Relaxed structures: Im-3m K(110) on F-43m AlP(110)

2 cells of K(110) on 2 of AlP(110), with [001] along [001]; the film is strained by +3.0% and +3.0% in the plane and −2.1% along its normal. The learned potential PET-MAD placed the film on the substrate, for up to three pairs of terminations. DFT then relaxed up to 6 Å on each side of the interface, with the rest of the substrate held and the rest of the film rigid, and the same atoms of each slab alone.

The interface (Al20K8P20), relaxed in r2SCAN+rVV10:
48
Lattice="0 5.4636 0 -7.7267 0 0 0 0 44.8" pbc="T T F"
P -3.868 1.223 6.832
P -0.005 1.223 6.832
Al -5.799 2.326 7.439
Al -1.936 2.326 7.439
Al -3.864 0.003 8.854
Al -0.001 0.003 8.854
P -5.797 4.099 8.948
P -1.934 4.099 8.948
P -3.863 1.342 10.847
P 0 1.342 10.847
Al -5.794 2.717 10.886
Al -1.93 2.717 10.886
Al -3.863 0 12.794
Al 0 0 12.794
P -5.795 4.098 12.794
P -1.932 4.098 12.794
P -3.863 1.366 14.725
P 0 1.366 14.725
Al -5.795 2.732 14.725
Al -1.932 2.732 14.725
Al -3.863 0 16.657
Al 0 0 16.657
P -5.795 4.098 16.657
P -1.932 4.098 16.657
P -3.863 1.366 18.589
P 0 1.366 18.589
Al -5.795 2.732 18.589
Al -1.932 2.732 18.589
P -5.806 4.085 20.547
P -1.932 4.086 20.547
Al -3.869 5.452 20.516
Al -0.005 5.453 20.494
P -0.009 1.384 22.423
P -3.872 1.375 22.465
Al -5.798 2.77 22.539
Al -1.947 2.768 22.537
Al -3.876 4.771 23.541
Al -0.017 4.999 23.803
P -5.816 4.016 24.619
P -1.942 4.007 24.618
K -3.933 1.682 25.968
K -0.044 3.956 27.276
K -4.222 4.334 30.346
K -0.382 1.503 30.893
K -4.456 1.563 34.389
K -0.593 4.295 34.389
K -0.591 1.561 38.054
K -4.455 4.293 38.054

The strained slab of Im-3m K(110) alone (K8), relaxed in r2SCAN+rVV10:
8
Lattice="0 5.4636 0 -7.7267 0 0 0 0 24" pbc="T T F"
K -4.215 1.583 6.527
K -0.348 4.279 6.541
K -0.668 1.579 10.188
K -4.535 4.327 10.175
K -4.476 1.587 13.807
K -0.613 4.319 13.807
K -0.612 1.585 17.473
K -4.475 4.317 17.473
